Relaxed structures: amorphous Ge37Sb10Si7Se46

A learned potential made each cell by melting and quenching, and set its density. DFT then relaxed only the atoms.

A cell of the glass (Ge30Sb8Se37Si6), relaxed in r2SCAN-D3:
81
Lattice="13.1675 0 0 0 13.1675 0 0 0 13.1675" pbc="T T T"
Se 6.564 6.172 0.148
Sb 2.566 12.951 0.127
Ge 7.417 10.389 0.539
Se 2.882 9.61 0.723
Ge 10.762 10.138 0.739
Ge 5.154 0.246 1.011
Se 1.195 3.806 0.956
Ge 0.912 8.22 1.069
Si 12.042 3.592 1.218
Se 8.943 8.599 1.434
Si 12.6 13.084 1.856
Se 7.776 3.12 2.075
Si 6.501 5.033 2.156
Se 4.396 4.097 2.254
Ge 6.072 11.532 2.321
Se 11.2 1.747 2.45
Se 11.224 5.342 2.398
Ge 5.664 2.112 2.542
Se 11.601 11.158 2.747
Sb 3.738 8.165 2.813
Sb 1.748 0.475 2.874
Se 7.973 12.473 3.636
Sb 1.004 8.721 3.727
Se 6.875 6.386 3.931
Ge 4.576 10.444 3.941
Ge 2.217 11.257 3.971
Se 1.169 5.575 4.295
Se 5.073 1.448 4.81
Sb 11.986 4.57 4.824
Ge 9.304 10.46 4.775
Se 8.734 3.27 5.413
Ge 5.082 5.348 5.389
Si 6.713 0.015 5.535
Se 10.461 12.296 5.923
Se 10.703 6.469 6.021
Se 3.808 7.548 6.073
Ge 5.63 11.069 6.115
Ge 1.955 11.633 6.47
Ge 1.463 6.576 6.563
Se 7.496 9.557 6.597
Se 1.601 0.749 7.105
Ge 9.185 4.904 7.148
Sb 8.391 1.318 7.158
Se 0.148 10.186 7.164
Ge 6.684 5.294 7.376
Se 2.579 4.521 7.611
Si 11.505 11.409 7.744
Sb 3.972 11.116 8.241
Ge 3.974 8.405 8.413
Ge 6.784 3.023 8.552
Ge 0.242 4.16 8.701
Se 10.511 9.652 8.809
Ge 8.185 10.087 8.943
Se 11.703 0.052 9.126
Si 0.84 0.274 9.224
Ge 10.301 3.948 9.224
Se 7.779 12.37 9.4
Se 4.848 1.857 9.531
Sb 5.804 6.718 9.483
Se 1.905 7.999 9.522
Ge 1.961 5.593 9.826
Se 10.986 6.304 9.804
Se 0.767 2.281 10.44
Se 1.885 11.875 10.352
Se 8.138 3.55 10.468
Ge 5.545 12.666 10.613
Ge 7.567 8.345 10.747
Ge 4.096 5.179 10.937
Ge 5.038 3.032 11.784
Se 5.955 9.619 12.025
Ge 11.437 6.209 12.168
Ge 2.49 2.378 12.301
Se 11.042 3.535 12.39
Se 6.842 0.529 12.547
Se 12.453 9.157 12.617
Ge 1.181 6.082 12.733
Ge 8.821 6.876 12.655
Se 9.28 11.538 12.7
Se 12.403 13.082 12.784
Se 3.592 6.368 12.932
Ge 10.15 1.177 13.165

A cell of the glass (Ge29Sb8Se36Si5), relaxed in r2SCAN-D3:
78
Lattice="13.012 0 0 0 13.012 0 0 0 13.012" pbc="T T T"
Se 5.613 5.018 0.683
Sb 4.971 12.851 0.673
Se 9.122 3.936 1.275
Se 3.297 8.003 1.286
Se 0.636 3.772 1.396
Si 7.898 2.084 1.626
Si 2.574 2.555 1.704
Ge 9.567 10.761 1.847
Ge 12.288 8.909 1.927
Se 10.039 8.294 2.098
Se 12.128 11.413 2.321
Ge 4.369 3.99 2.473
Se 9.427 0.705 2.586
Se 6.948 7.37 2.835
Se 2.269 0.878 3.109
Ge 10.503 2.863 3.074
Si 4.68 7.527 3.065
Ge 6.315 2.653 3.372
Ge 0 2.169 3.459
Se 0.349 7.493 3.7
Se 3.66 5.656 4.025
Ge 8.663 10.835 4.309
Se 4.58 9.398 4.42
Ge 6.96 9.03 4.593
Se 5.875 0.643 4.75
Se 7.558 4.044 4.799
Ge 12.317 11.161 4.783
Se 10.763 5.359 5.014
Sb 0.217 4.39 5.224
Ge 11.579 7.569 5.426
Ge 8.265 0.124 5.481
Se 1.512 10.69 5.469
Se 12.116 0.403 5.573
Ge 9.429 2.54 5.576
Ge 10.455 9.793 5.624
Ge 1.882 8.261 5.718
Se 3.063 2.636 6.225
Ge 5.495 6.005 6.478
Se 7.584 7.844 6.605
Ge 5.151 1.656 6.985
Se 0.029 7.448 7.45
Ge 6.295 3.81 7.609
Sb 12.51 3.523 7.8
Ge 10.764 10.585 7.902
Ge 8.745 3.439 7.959
Sb 11.932 0.03 8.197
Se 3.892 6.786 8.215
Se 7.891 12.836 8.174
Ge 2.025 3.204 8.3
Se 9.664 5.65 8.442
Se 4.948 10.321 8.431
Ge 6.971 8.931 8.735
Sb 1.225 11.37 8.945
Ge 12.507 9.305 8.982
Ge 5.48 12.937 8.985
Ge 8.671 10.701 9.059
Se 2.481 1.163 9.466
Ge 3.509 4.828 9.515
Ge 6.843 6.446 9.868
Se 5.527 3.624 9.969
Se 9.213 2.628 10.211
Si 9.833 4.801 10.57
Ge 3.823 9.658 10.682
Sb 11.234 8.198 11.057
Se 11.986 4.913 11.364
Ge 1.228 1.398 11.509
Se 2.435 5.657 11.551
Se 5.572 7.926 11.63
Se 5.369 11.441 11.617
Se 11.174 12.627 11.555
Sb 9.589 10.57 11.653
Se 8.431 6.127 11.781
Sb 0.632 11.783 11.807
Ge 12.143 2.745 12.522
Se 3.41 1.876 12.668
Se 7.005 1.164 12.764
Si 4.159 6.52 12.756
Se 0.184 8.419 12.777

A cell of the glass (Ge30Sb8Se37Si6), relaxed in r2SCAN-D3:
81
Lattice="13.1675 0 0 0 13.1675 0 0 0 13.1675" pbc="T T T"
Se 10.348 2.774 0.141
Ge 1.73 11.497 0.128
Ge 1.874 8.91 0.281
Sb 12.324 8.723 0.585
Se 9.319 12.237 0.657
Ge 11.492 0.59 0.83
Sb 5.647 11.241 0.832
Ge 5.587 8.665 1.672
Ge 0.674 2.709 1.989
Ge 8.164 8.581 1.958
Se 3.506 12.139 1.997
Ge 11.853 6.534 2.334
Ge 9.374 6.538 2.399
Ge 3.085 8.683 2.421
Se 3.123 3.029 2.632
Se 12.516 10.634 2.564
Sb 7.57 12.447 2.683
Se 2.361 6.554 3.359
Se 7.281 3.231 3.569
Se 12.73 4.152 3.617
Se 0.667 0.732 3.748
Ge 8.712 10.163 3.708
Ge 2.109 10.69 3.671
Se 10.333 1.125 4.072
Si 8.316 5.189 4.088
Si 2.611 1.773 4.409
Ge 11.185 9.874 4.476
Ge 4.259 5.348 4.607
Se 11.657 7.508 4.6
Se 6.65 6.632 4.87
Se 4.296 0.365 5.045
Ge 12.253 2.219 5.192
Se 4.914 9.757 5.157
Ge 8.795 2.449 5.299
Ge 7.198 9.012 5.403
Ge 1.045 6.777 5.593
Se 9.736 4.632 5.794
Se 1.508 9.185 6.211
Se 2.226 2.834 6.436
Si 3.652 8.598 6.693
Se 3.575 6.331 6.836
Si 4.099 1.617 6.946
Ge 11.338 10.674 6.982
Se 9.451 12.257 7.014
Se 5.679 3.267 7.096
Se 13.118 12.344 7.21
Sb 7.632 1.718 7.705
Se 7.901 9.395 7.676
Se 11.566 6.685 7.96
Sb 11.212 0.617 8.168
Se 6.327 6.23 8.611
Se 4.205 0.178 8.689
Se 4.201 9.341 8.794
Si 6.296 8.447 9.002
Sb 9.385 3.486 9.279
Ge 0.397 7.205 9.356
Ge 11.019 9.915 9.459
Se 3.64 4.056 9.647
Ge 10.31 7.443 9.8
Ge 8.273 5.848 9.942
Se 0.085 9.624 10.072
Ge 2.111 0.152 10.289
Ge 5.063 2.15 10.379
Ge 10.573 12.278 10.371
Se 0.185 3.207 10.753
Se 6.885 9.088 11.151
Se 3.159 11.356 11.334
Si 2.332 3.591 11.397
Se 12.053 6.642 11.471
Sb 2.921 7.295 11.511
Sb 8.149 12.876 11.526
Ge 8.635 2.399 11.641
Se 12.316 12.605 11.989
Ge 7.073 5.741 12.103
Se 3.26 1.622 12.179
Ge 5.439 7.628 12.531
Se 6.695 3.458 12.706
Ge 12.539 4.27 12.794
Ge 9.523 8.735 12.969
Se 2.48 5.185 13.055
Se 9.226 6.136 13.141

A cell of the glass (Ge29Sb8Se36Si5), relaxed in r2SCAN-D3:
78
Lattice="13.012 0 0 0 13.012 0 0 0 13.012" pbc="T T T"
Ge 0.307 6.306 0.06
Se 11.308 9.838 0.14
Ge 9.171 0.608 0.588
Ge 3.367 5.994 0.87
Se 6.803 0.006 1
Sb 0.623 9.003 0.997
Se 7.816 5.767 1.245
Se 12.946 0.732 1.349
Se 4.631 8.096 1.498
Ge 1.202 4.442 1.586
Ge 9.99 11.452 1.843
Se 4.775 4.379 2.255
Se 10.051 2.72 2.596
Ge 10.07 5.729 2.565
Ge 8.443 9.627 2.632
Sb 2.863 12.809 2.649
Ge 12.463 2.986 2.73
Ge 5.943 6.551 2.662
Ge 12.156 12.141 3.035
Si 6.613 12.702 3.221
Se 10.494 8.382 3.509
Se 1.227 11.007 3.575
Se 4.829 11.317 3.581
Se 1.471 5.478 3.852
Se 6.33 1.788 4.133
Se 8.483 11.744 4.156
Ge 3.371 4.07 4.298
Se 8.551 5.239 4.53
Si 0.126 2.101 4.935
Sb 2.736 1.568 5.018
Se 11.771 0.262 5.146
Ge 10.005 3.229 5.055
Ge 5.876 6.949 5.17
Se 3.842 8.325 5.391
Sb 9.837 7.472 5.869
Se 7.454 8.602 5.869
Sb 8.08 1.49 6.004
Ge 5.039 4.784 6.099
Si 12.717 3.023 7.102
Ge 0.483 8.611 7.108
Se 5.425 11.55 7.097
Se 12.972 5.303 7.151
Se 11.116 9.73 7.172
Si 4.045 9.693 7.287
Ge 6.67 3.318 7.35
Se 1.993 10.561 7.653
Sb 3.571 6.018 7.928
Se 10.766 2.344 8.145
Se 7.975 5.203 8.108
Se 1.177 2.204 8.705
Ge 4.973 8.074 8.823
Se 8.725 12.592 8.801
Ge 6.884 11.1 8.93
Sb 7.614 8.518 9.067
Ge 10.729 8.517 9.377
Ge 5.696 2.452 9.503
Ge 12.851 5.733 9.54
Se 0.238 8.105 9.639
Si 12.223 1.638 9.791
Ge 4.187 0.249 10.006
Se 4.21 4.403 9.956
Sb 12.683 12.127 10.107
Ge 8.435 4.752 10.408
Ge 10.888 4.803 10.763
Ge 10.58 10.614 10.89
Se 3.985 8.156 10.953
Se 7.484 2.68 11.085
Se 6.047 11.762 11.094
Se 1.386 5.109 11.247
Ge 8.703 12.326 11.275
Se 11.597 2.689 11.706
Se 7.735 8.69 11.693
Ge 4.786 6.044 11.775
Ge 7.28 6.388 11.919
Se 2.948 1.151 11.994
Ge 1.16 12.596 12.285
Se 10.932 6.399 12.518
Se 2.323 10.563 12.806

A cell of the glass (Ge29Sb8Se37Si6), relaxed in r2SCAN-D3:
80
Lattice="13.1192 0 0 0 13.1192 0 0 0 13.1192" pbc="T T T"
Se 5.111 3.912 0.207
Se 0.402 12.804 0.245
Se 1.311 3.828 0.624
Se 4.536 7.498 0.685
Si 2.376 11.949 0.945
Se 8.864 11.942 0.896
Se 11.242 1.736 1.048
Ge 0.683 6.209 0.995
Sb 10.442 7.816 1.398
Sb 7.154 10.019 1.559
Si 5.271 5.612 1.748
Se 12.194 9.693 1.694
Ge 10.341 3.82 1.775
Ge 3.355 3.05 1.863
Ge 0.254 1.534 2.172
Ge 2.523 7.446 2.317
Se 7.355 5.678 2.515
Se 7.08 2.089 2.62
Sb 11.877 5.79 2.828
Ge 7.915 13.028 2.912
Se 2.559 11.762 3.191
Se 3.603 5.268 3.304
Ge 8.751 8.681 3.286
Se 6.169 11.532 3.452
Ge 9.15 2.825 3.682
Ge 0.251 12.532 3.722
Ge 12.234 10.22 4.032
Sb 10.1 0.399 4.314
Se 12.452 2.859 4.515
Ge 7.263 7.108 4.629
Se 9.965 10.103 4.842
Se 0.233 8.359 5.117
Ge 0.901 4.64 5.33
Ge 0.615 1.106 5.615
Si 8.68 3.957 5.745
Se 9.323 6.114 5.693
Se 4.062 8.767 5.695
Se 2.619 2.57 5.91
Se 6.351 3.758 5.995
Sb 6.128 0.987 6.288
Ge 8.78 0.705 6.62
Sb 1.757 9.813 6.577
Se 9.527 2.804 7.546
Se 12.812 4.854 7.512
Si 5.159 9.196 7.612
Se 7.273 8.356 7.75
Se 12.859 0.872 7.801
Se 5.567 11.436 7.933
Sb 9.884 11.833 8.086
Si 2.716 2.888 8.274
Sb 1.862 7.528 8.264
Ge 6.203 3.686 8.479
Si 0.338 2.973 8.562
Se 4.023 4.768 8.559
Ge 7.633 10.505 8.8
Ge 6.186 1.261 9.022
Se 3.708 1.067 9.169
Se 11.392 9.154 9.379
Se 9.852 5.848 9.482
Se 3.936 8.563 9.519
Ge 7.742 4.86 10.068
Se 1.635 11.785 10.055
Ge 0.319 8.244 10.294
Se 10.183 12.675 10.541
Se 12.503 2.865 10.649
Ge 3.854 10.952 11.024
Se 7.366 10.282 11.14
Ge 1.639 4.183 11.249
Se 6.615 6.59 11.255
Ge 11.089 5.034 11.371
Ge 1.944 0.842 11.542
Ge 0.361 10.346 11.533
Ge 10.774 10.261 11.499
Se 8.152 3.093 11.61
Ge 7.814 12.725 11.644
Ge 4.319 5.87 11.717
Ge 0.134 6.232 11.657
Se 3.965 0.08 12.999
Ge 9.176 4.896 12.979
Se 2.427 9.874 12.985

A cell of the glass (Ge30Sb8Se37Si6), relaxed in r2SCAN-D3:
81
Lattice="13.1675 0 0 0 13.1675 0 0 0 13.1675" pbc="T T T"
Se 11.551 5.657 0.078
Sb 11.393 9.954 0.212
Se 7.776 4.916 0.468
Ge 7.768 9.974 0.47
Se 6.74 0.143 0.699
Ge 12.36 1.622 0.695
Ge 2.02 7.831 0.8
Se 5.412 10.159 0.94
Ge 4.545 7.938 1.009
Ge 0.464 11.041 0.978
Ge 9.135 3.099 1.513
Se 8.602 7.958 1.522
Sb 8.813 12.251 1.82
Se 2.761 0.382 1.857
Se 4.68 3.181 1.94
Ge 11.555 3.798 1.869
Ge 0.428 0.021 2.127
Se 1.924 5.796 2.212
Se 1.849 9.731 2.448
Se 5.635 6.742 2.73
Ge 10.236 9.454 2.77
Si 4.01 5.145 2.899
Se 7.891 2.679 3.541
Se 11.645 7.237 3.686
Ge 8.991 0.637 4.207
Se 11.187 1.596 4.294
Se 6.326 10.905 4.473
Ge 12.894 13.072 4.471
Ge 4.442 9.25 4.684
Se 11.759 10.997 4.788
Sb 0.356 8.94 4.947
Ge 3.436 12.772 4.974
Se 3.989 4.631 5.12
Ge 2.234 6.347 5.553
Se 8.792 8.167 5.807
Si 10.807 6.994 5.855
Se 0.404 4.752 6.049
Se 2.663 10.536 5.984
Sb 1.41 0.957 6.235
Se 9.924 4.8 6.182
Ge 7.33 5.982 6.561
Ge 6.509 11.868 6.623
Ge 8.649 13.116 6.649
Se 5.335 8.146 6.83
Se 4.634 0.146 7.103
Se 12.243 7.981 7.256
Se 6.619 3.014 7.671
Ge 3.331 6.932 7.849
Sb 10.577 11.646 7.871
Si 8.556 1.881 8.098
Ge 6.646 9.895 8.087
Si 10.279 3.568 8.197
Si 0.684 4.076 8.194
Sb 9.263 9.091 8.3
Ge 3.199 11.434 8.347
Se 1.077 12.661 8.343
Se 12.22 2.387 8.382
Se 2.756 3.095 8.467
Se 7.263 6.554 9.001
Se 2.395 8.531 9.331
Ge 3.907 5.012 9.37
Ge 6.333 4.451 9.605
Se 0.315 5.562 9.866
Se 9.892 4.897 9.96
Se 8.011 0.703 10.059
Se 5.942 10.513 10.337
Ge 9.484 11.949 10.363
Ge 8.212 9.747 11.143
Ge 11.888 4.05 11.187
Ge 3.847 9.167 11.25
Se 4.282 1.14 11.737
Sb 2.97 5.404 11.829
Ge 6.896 3.452 11.885
Se 5.19 6.991 11.978
Se 1.621 11.595 12.056
Se 0.857 2.062 12.205
Ge 9.337 6.627 12.559
Ge 8.342 1.534 12.717
Ge 4.559 3.372 12.716
Sb 10.637 12.801 12.731
Si 2.389 0.473 12.784
